Relaxed structures from a DFT study of an O vacancy near the interface of amorphous Al2O3 on amorphous InGaZnO4

They can include metastable forms and reference structures, such as a clean host or a free molecule. Learned potentials proposed many of the starting structures, and made any amorphous part.

A periodic cell (Al104Ga40In40O315Zn40, charge +1, net moment 1 μB), relaxed in HSE06:
539
Lattice="11 11 0 -11 11 0 0 0 25.6374" pbc="T T T"
O -3.416 9.468 0.218
O 7.581 9.463 0.21
O 0.273 9.909 0.228
O 0.254 20.9 0.23
Ga -2.696 3.755 0.304
Ga -2.692 14.753 0.304
In 2.588 3.952 0.49
In 2.589 14.943 0.484
O -5.307 7.194 0.636
O 5.701 7.193 0.634
Zn -4.078 11.232 0.658
Zn 6.917 11.224 0.653
Zn -7.464 11.545 0.659
Zn 3.553 11.538 0.66
In -1.587 9.074 1.047
O -2.014 5.327 1.08
In -0.041 6.131 1.147
In -7.43 7.513 1.067
In 3.582 7.518 1.06
O 1.396 7.706 1.11
Ga -5.31 16.311 1.068
O -2.019 16.328 1.077
Ga 5.687 16.309 1.066
In -0.045 17.128 1.148
O 1.383 18.707 1.116
In -1.598 20.064 1.051
O -5.154 14.225 1.173
O 5.846 14.219 1.166
O 3.839 5.397 1.284
O 3.835 16.393 1.279
O -1.922 2.682 1.613
Zn -0.011 2.878 1.613
O -7.667 9.811 1.58
O 3.34 9.806 1.578
O -7.948 13.206 1.631
O 3.066 13.202 1.631
O -1.915 13.683 1.615
Zn -0.007 13.884 1.617
O 0.382 0.947 1.723
O 0.394 11.955 1.724
Zn -9.546 9.641 1.822
Zn 1.462 9.635 1.826
O 0.919 4.466 2.181
O 0.921 15.471 2.183
O -5.184 11.284 2.325
O 5.807 11.283 2.316
O -1.347 7.533 2.518
O -2.195 10.564 2.479
O 8.797 10.558 2.481
O -1.349 18.529 2.525
Ga -5.187 13.105 2.565
Ga 5.808 13.103 2.562
O -4.626 5.565 2.857
Zn -2.56 5.796 2.932
O -4.624 16.569 2.859
Zn -2.562 16.796 2.93
O -6.717 7.697 3.073
O 4.287 7.699 3.072
Ga -0.629 11.288 3.081
Ga 10.361 11.286 3.083
Ga -8.156 13.017 3.43
Ga 2.847 13.01 3.428
Zn -2.158 2.856 3.518
O 0.407 9.717 3.49
In -6.733 9.875 3.458
In 4.267 9.874 3.461
Zn -2.151 13.855 3.521
O 0.4 20.716 3.49
O 1.057 6.709 3.703
O 1.054 17.707 3.717
O -3.839 13.048 3.822
O 7.156 13.043 3.819
O -6.4 13.663 3.874
O 4.6 13.658 3.878
Ga 1.347 4.866 3.963
Ga -0.26 7.97 3.952
Zn -6.008 15.672 3.977
Zn 4.994 15.666 3.981
Ga 1.351 15.863 3.967
Ga -0.263 18.97 3.959
In -3.627 10.9 4.128
In 7.374 10.899 4.131
O -8.096 11.344 4.126
O 2.9 11.337 4.126
O -1.711 4.545 4.268
Zn 2.875 7.112 4.262
In -4.996 7.321 4.288
In 6.005 7.326 4.291
O -1.711 15.548 4.265
Zn 2.871 18.112 4.263
O 1.643 3 4.367
O -4.981 9.378 4.404
O 6.018 9.383 4.408
O 1.646 13.996 4.361
O -0.894 1.45 4.484
O -0.887 12.447 4.485
O 3.206 5.176 4.562
O 3.21 16.176 4.568
O -3.119 6.9 5.013
Zn -9.399 10.182 5.025
Zn 1.605 10.171 5.038
O -3.118 17.905 5.015
O -8.04 8.827 5.127
O 2.962 8.819 5.135
O -2.267 10.06 5.503
O 8.735 10.063 5.508
Ga -5.301 13.396 5.498
Ga 5.701 13.392 5.503
O -4.841 15.201 5.532
O 6.162 15.197 5.533
Zn 0.115 2.954 5.667
O -0.388 8.107 5.745
Zn 0.131 13.94 5.669
O -0.383 19.11 5.757
O 0.845 4.904 5.882
O -4.441 11.864 5.939
O 6.565 11.863 5.944
O 0.85 15.891 5.885
In -2.774 5.002 5.958
In -2.774 16.009 5.952
O -5.939 6.834 6.137
O 5.052 6.835 6.131
In 2.776 4.025 6.363
In 2.788 15.023 6.369
In -1.241 11.525 6.482
In 9.75 11.54 6.487
In -2.365 8.225 6.569
O -6.874 13.312 6.575
O 4.137 13.312 6.588
In -2.364 19.225 6.577
Zn 0.264 6.535 6.716
O -10.204 10.729 6.715
O 0.808 10.724 6.732
Zn 0.263 17.52 6.713
In -7.144 8.291 6.923
In 3.854 8.284 6.94
O -1.283 2.602 7.041
O -1.259 13.581 7.044
Zn -8.269 11.928 7.106
Zn 2.744 11.927 7.119
O 1.478 2.527 7.185
O 1.496 13.519 7.185
O -6.844 10.385 7.314
O 4.144 10.381 7.31
Zn -5.382 5.383 7.4
O -1.625 6.309 7.372
Zn -5.38 16.388 7.387
O -1.623 17.303 7.37
O 1.714 7.684 7.625
O 1.712 18.672 7.607
In -4.657 10.83 7.683
In 6.358 10.81 7.676
O -3.579 4.433 7.797
O -3.948 8.833 7.831
O 7.051 8.808 7.829
O -3.572 15.426 7.788
Ga 0.811 9.3 7.929
Ga 0.78 20.279 7.886
O 3.972 4.487 7.997
O 3.973 15.482 8.011
O -2.577 11.419 8.148
O 8.425 11.419 8.155
In -2.903 13.556 8.503
In 8.076 13.554 8.522
Ga -6.603 13.712 8.536
O -4.922 12.892 8.641
Ga 4.405 13.707 8.56
O -0.872 9.06 8.677
O 6.073 12.877 8.662
O -0.887 20.05 8.68
In 0.222 3.021 8.801
In 0.249 14.005 8.804
Zn -2.438 5.505 9.019
O -6.815 8.301 9.009
O 4.182 8.309 9.035
Zn -2.445 16.508 9.014
O -7.682 12.173 9.101
O 3.326 12.161 9.128
Ga -7.151 10.194 9.204
Ga 3.873 10.206 9.202
O -5.104 6.082 9.317
O 5.91 6.095 9.29
O -9.061 9.776 9.297
O 1.965 9.762 9.361
O -0.075 1.112 9.571
Zn 2.243 7.571 9.589
In -4.72 8.11 9.626
O -0.048 12.107 9.602
O -1.55 14.79 9.635
Zn 2.249 18.596 9.568
O -1.571 3.79 9.653
In 6.278 8.123 9.655
O 5.685 10.364 9.803
O -5.358 10.397 9.855
O 1.645 3.878 10.026
In -1.645 10.91 9.97
In 9.348 10.905 9.988
O 1.658 14.885 10.026
Zn -9.357 11.531 10.075
O -2.676 7.049 10.236
Ga -1.016 7.903 10.174
Zn 1.657 11.499 10.16
Ga -1.032 18.902 10.185
O -2.677 18.022 10.263
Ga 4.697 5.276 10.38
O 0.474 6.905 10.419
O -6.489 14.417 10.363
O 4.511 14.419 10.384
Ga 4.679 16.271 10.407
O 0.491 17.951 10.425
Zn -4.865 12.346 10.549
Zn 6.127 12.224 10.557
O -2.903 12.503 10.596
O 8.078 12.491 10.601
O 3.211 6.399 10.776
O 3.192 17.422 10.799
Ga 2.864 2.997 11.177
Ga 2.859 14.005 11.192
O -1.266 9.381 11.328
O -1.312 20.366 11.346
In 1.17 5.282 11.614
O -7.663 9.345 11.611
In 1.196 16.326 11.595
O -8.825 12.381 11.691
O 2.169 12.41 11.736
In -1.767 13.84 11.721
In -1.825 2.817 11.759
O -5.122 8.444 11.883
O 3.369 9.343 11.869
Zn -3.441 6.273 11.98
Ga -6.782 7.494 11.986
Ga 4.2 7.482 12.006
O 5.871 8.446 11.971
Zn -3.467 17.208 11.996
O -5.603 5.923 12.091
O 5.427 5.888 12.059
Zn -5.98 10.313 12.084
O -5.748 12.212 12.217
O 5.258 12.191 12.249
O -0.046 3.598 12.303
O -0.074 14.77 12.284
O -2.881 4.522 12.414
Zn 4.984 10.305 12.408
O -2.94 15.429 12.423
O 2.821 4.215 12.525
O 2.857 15.258 12.509
O -0.868 0.992 12.812
O -0.859 12.133 12.86
Ga 0.935 1.281 13.022
Ga -8.829 9.151 13.021
Ga -1.224 8.962 13.13
Ga 0.968 12.272 13.111
O -2.74 7.795 13.21
Ga -1.273 19.954 13.161
O -2.719 18.723 13.261
Zn 4.365 4.797 13.44
Ga 2.279 9.111 13.361
O 0.514 19.294 13.363
O 3.226 7.339 13.528
O 0.519 8.291 13.452
Zn 4.377 15.799 13.466
O 0.544 5.593 13.63
O 3.287 18.696 13.568
Ga -4.352 8.465 13.719
Ga 5.974 12.99 13.698
O 0.712 16.638 13.682
Ga 6.654 8.403 13.774
Ga -5.068 12.891 13.753
O 7.822 13.165 13.756
O -9.349 10.709 13.851
O -3.242 13.104 13.918
O -5.003 10.149 13.977
O 1.552 10.755 13.961
Al 0.066 3.965 14.092
Al -3.241 4.058 14.077
O 6.255 10.165 14.08
O -5.16 14.713 14.073
O 5.899 14.79 14.05
Al -3.275 14.971 14.095
Al 0.093 15.035 14.065
O 1.055 13.579 14.348
O 0.992 2.465 14.369
Al 0.64 6.96 14.642
O -1.573 9.938 14.64
Al 0.681 18.04 14.647
O 9.547 9.904 14.709
In 9.313 12.037 14.809
O -1.529 14.824 14.847
O -1.568 3.795 14.863
In -1.663 12.07 14.87
O -3.532 5.609 15.036
O -3.553 16.519 15.042
O 3.131 9.217 15.121
O 5.732 7.566 15.226
O 4.117 5.663 15.347
Al 3.635 7.481 15.332
O -5.238 7.692 15.25
O -7.501 9.548 15.302
O -5.922 12.303 15.33
O 4.156 16.789 15.292
Al -7.28 7.62 15.368
Al -5.986 10.528 15.375
O 5.34 12.443 15.389
O -0.796 7.228 15.612
Al -9.026 10.453 15.59
O -0.761 18.223 15.62
O 1.964 6.749 15.742
Al 2.006 10.451 15.7
Al 6.187 10.908 15.682
O 2.037 17.913 15.731
Al -5.153 5.749 15.847
O 3.125 14.482 15.832
Al -5.189 16.645 15.834
O 3.057 3.379 15.861
Al -2.338 17.458 15.993
Al 1.405 2.505 16.114
O 0.664 4.249 16.07
Al 2.45 5.032 16.095
Al -2.368 6.512 16.086
Al -1.116 8.968 16.073
Al 1.474 13.578 16.092
O 0.711 15.327 16.106
Al 2.481 16.134 16.07
O 7.823 11.314 16.221
Al -1.128 19.934 16.205
O -8.766 11.965 16.341
O 2.305 12.042 16.31
O 0.611 20.579 16.33
O -2.755 8.286 16.417
O 0.499 9.677 16.385
Al -6.421 13.713 16.401
Al 4.632 13.789 16.408
O -2.808 19.179 16.366
O -0.469 1.864 16.492
O -0.372 12.927 16.52
Al -1.178 3.571 16.672
Al -1.117 14.613 16.66
O 5.546 9.715 16.791
O -5.253 15.038 16.771
O 5.758 15.157 16.779
Al 6.511 8.167 16.923
O -5.426 9.804 16.875
Al -4.419 8.302 16.959
O -2.072 5.142 17.2
O -2.919 13.788 17.198
O 8.07 13.805 17.25
O -2.066 16.14 17.179
O 3.954 7.645 17.29
O -7.024 7.693 17.324
O -4.312 6.454 17.356
O -4.382 17.332 17.375
Al -3.706 4.321 17.63
Al -3.714 15.325 17.601
O 2.752 10.173 17.664
Al 4.199 9.291 17.837
O -8.201 10.189 17.832
Al 7.893 12.148 17.772
Al -3.059 12.196 17.845
O 2.539 16.269 17.844
O 2.513 5.201 17.863
Al -6.757 9.307 17.944
O -6.692 12.901 17.935
O 4.335 12.974 17.93
O 1.543 2.572 18.073
Al 1.01 9.594 18.098
Al 2.675 12.084 18.143
O 1.597 13.625 18.068
Al 1.067 20.594 18.063
Al -8.351 12.051 18.186
Al 2.736 6.864 18.341
Al 2.753 17.907 18.37
O -0.833 20.094 18.389
O -0.673 3.52 18.499
O -0.663 14.53 18.495
Al -0.12 1.789 18.633
O 1.394 7.955 18.572
O -0.778 9.109 18.582
O 6.486 11.518 18.632
Al -0.061 12.814 18.604
Al 1.177 15.339 18.622
O 1.383 18.967 18.593
Al 1.152 4.302 18.656
O -4.241 8.524 18.745
O 6.724 8.461 18.7
O -4.455 11.545 18.655
O 9.32 11.811 18.744
O -10.151 11.193 18.822
O 0.913 11.23 18.818
O -1.63 11.822 18.762
O 0.128 5.755 18.898
O 0.121 16.763 18.859
Al -3.794 17.76 19.138
Al -1.534 5.063 19.212
Al -3.783 6.799 19.153
Al -1.533 16.053 19.206
Al -0.302 18.438 19.249
O -3.535 4.764 19.328
O -2.044 6.847 19.32
Al -0.288 7.447 19.282
O -3.513 15.731 19.318
O -2.052 17.842 19.318
Al -5.865 12.517 19.48
Al 5.143 12.514 19.467
O 4.553 9.341 19.62
Al 9.495 10.281 19.596
O -6.411 9.349 19.7
Al -1.494 10.308 19.671
Al 6.385 9.948 19.772
Al -4.588 9.973 19.841
O 3.474 6.724 19.945
O -7.65 11.915 19.927
O 3.375 11.89 19.868
O 3.485 17.761 19.97
O 1.882 15.282 20.339
O 0.449 1.909 20.437
O 1.877 4.239 20.353
O -5.029 6.403 20.363
O 5.963 6.375 20.354
O 0.48 12.934 20.427
O 8.014 10.127 20.459
O -2.976 10.197 20.535
O -4.995 13.807 20.453
O 6.007 13.809 20.451
Al 4.854 7.756 20.731
Al -10.031 11.193 20.707
Al 0.992 11.22 20.713
Al -6.123 7.772 20.793
O 2.078 9.773 20.841
Al -4.838 15.62 20.796
Al 6.166 15.632 20.794
O -1.23 4.721 20.938
O -8.923 9.766 20.852
Al 3.772 10.473 20.933
O -5.404 11.366 20.879
O 5.594 11.352 20.868
O -1.217 15.719 20.933
O 0.116 7.485 21.008
Al -7.242 10.482 20.965
O 0.114 18.484 20.976
O -0.546 21.328 21.036
Al 2.955 5.469 21.063
O -0.53 10.385 21.089
Al 2.963 16.492 21.07
O 6.203 8.785 21.435
Al 1.29 2.994 21.476
O -4.759 8.791 21.486
Al 1.313 14.022 21.463
O 4.378 4.56 21.64
O 4.388 15.579 21.637
Al 0.062 5.788 21.808
Al 1.673 8.181 21.769
Al -4.385 12.673 21.825
Al 6.612 12.666 21.81
Al 0.065 16.793 21.798
Al 1.667 19.181 21.767
O 3.619 8.245 21.994
O -7.376 8.265 22.023
O 1.829 6.281 22.15
Al 7.599 9.616 22.102
Al -3.378 9.635 22.163
O 8.274 13.349 22.243
O -2.724 13.352 22.249
O 1.828 17.302 22.152
O -3.803 4.859 22.307
O -3.802 15.854 22.303
Al -2.116 4.204 22.392
Al -2.11 15.212 22.388
O -10.017 11.463 22.515
O 1.013 11.489 22.525
O -8.325 13.457 22.513
O 2.702 13.468 22.487
O 0.421 3.972 22.629
O 0.448 14.988 22.628
O 3.877 10.944 22.738
O -7.13 10.952 22.758
Al -0.401 21.229 22.845
Al -0.367 10.255 22.873
Al -6.861 14.356 22.917
Al 4.158 14.366 22.908
O -1.914 9.087 23
O 9.059 9.071 22.964
O -4.001 11.117 23.016
O 7.006 11.102 22.981
O -1.209 5.946 23.083
O -5.389 13.394 23.125
O 5.619 13.391 23.119
O -1.209 16.946 23.071
O 0.786 8.869 23.271
Al -8.55 11.848 23.299
Al 2.481 11.864 23.296
O 0.76 19.855 23.265
O -5.951 6.47 23.583
O 5.042 6.454 23.588
Al -6.849 7.928 23.648
Al 4.154 7.917 23.622
Al -4.41 5.768 23.712
Al 5.364 10.838 23.709
Al -5.645 10.851 23.734
Al -4.416 16.757 23.707
Al -1.708 7.467 23.761
Al -1.717 18.464 23.75
Al -2.285 12.736 23.868
Al 8.704 12.725 23.861
O -1.689 3.546 24.201
O -3.408 7.174 24.189
O 5.373 9.133 24.224
O -0.993 11.541 24.175
O 9.988 11.52 24.16
O -1.674 14.551 24.198
O -3.412 18.161 24.181
Al 0.1 3.916 24.325
O -5.636 9.146 24.253
Al 0.113 14.926 24.321
O -6.936 14.475 24.681
O 4.07 14.473 24.673
O 2.841 8.05 24.757
O 2.827 19.052 24.766
Al 1.054 8.397 25.005
O -8.872 11.516 24.953
O 2.15 11.533 24.951
Al 5.721 13.639 25.016
Al -5.279 13.654 25.021
Al 1.036 19.393 25.005
O -4.303 4.622 25.104
O -4.306 15.611 25.1
O 1.003 5.113 25.218
O -0.719 7.661 25.222
Al -4.441 8.224 25.189
Al 6.56 8.218 25.176
O -5.803 11.821 25.224
O 5.201 11.806 25.204
O -3.488 12.966 25.174
O 7.506 12.955 25.169
O 1.007 16.126 25.218
O -0.734 18.657 25.217
O 0.56 2.55 25.326
O 0.585 13.567 25.331
Al 0.421 0.727 25.487
Al 0.446 11.74 25.492
